Relaxed point defects in Pd3Ta (P63/mmc)

Each is one defect in a periodic cell, named by the atoms that it adds and removes. Nearby atoms may have rearranged, and its site needn't be the most stable one. Unless it was free, the lattice is the bulk crystal's, which may come from another functional.

One Ta vacancy (Pd36Ta11), relaxed in r2SCAN:
47
Lattice="0 0 9.2859 8.2539 4.7654 0 -8.2539 4.7654 0" pbc="T T T"
Ta -5.503 3.177 1.161
Pd -2.762 3.166 1.161
Pd 2.762 3.166 1.161
Ta 5.503 3.177 1.161
Pd -6.864 5.556 1.161
Pd -4.129 5.561 1.161
Pd -1.371 5.574 1.161
Pd 1.371 5.574 1.161
Pd 4.129 5.561 1.161
Pd 6.864 5.556 1.161
Pd 0 7.94 1.161
Ta -2.736 1.597 3.451
Pd 0 1.595 3.502
Ta 2.736 1.597 3.451
Pd -4.139 3.969 3.489
Pd -1.37 3.968 3.502
Pd 1.37 3.968 3.502
Pd 4.139 3.969 3.489
Ta 0 6.336 3.451
Pd -2.755 6.366 3.489
Pd 2.755 6.366 3.489
Pd -1.384 8.727 3.489
Pd 1.384 8.727 3.489
Pd -1.382 0.799 5.804
Pd 1.382 0.799 5.804
Ta -5.503 3.177 5.804
Pd -2.75 3.169 5.804
Ta 0 3.177 5.804
Pd 2.75 3.169 5.804
Ta 5.503 3.177 5.804
Pd -4.144 5.57 5.804
Pd -1.368 5.562 5.804
Pd 1.368 5.562 5.804
Pd 4.144 5.57 5.804
Pd 0 7.922 5.804
Pd 0 1.595 8.105
Pd -4.139 3.969 8.118
Pd -1.37 3.968 8.105
Pd 1.37 3.968 8.105
Pd 4.139 3.969 8.118
Pd -2.755 6.366 8.118
Pd 2.755 6.366 8.118
Pd -1.384 8.727 8.118
Pd 1.384 8.727 8.118
Ta -2.736 1.597 8.156
Ta 2.736 1.597 8.156
Ta 0 6.336 8.156
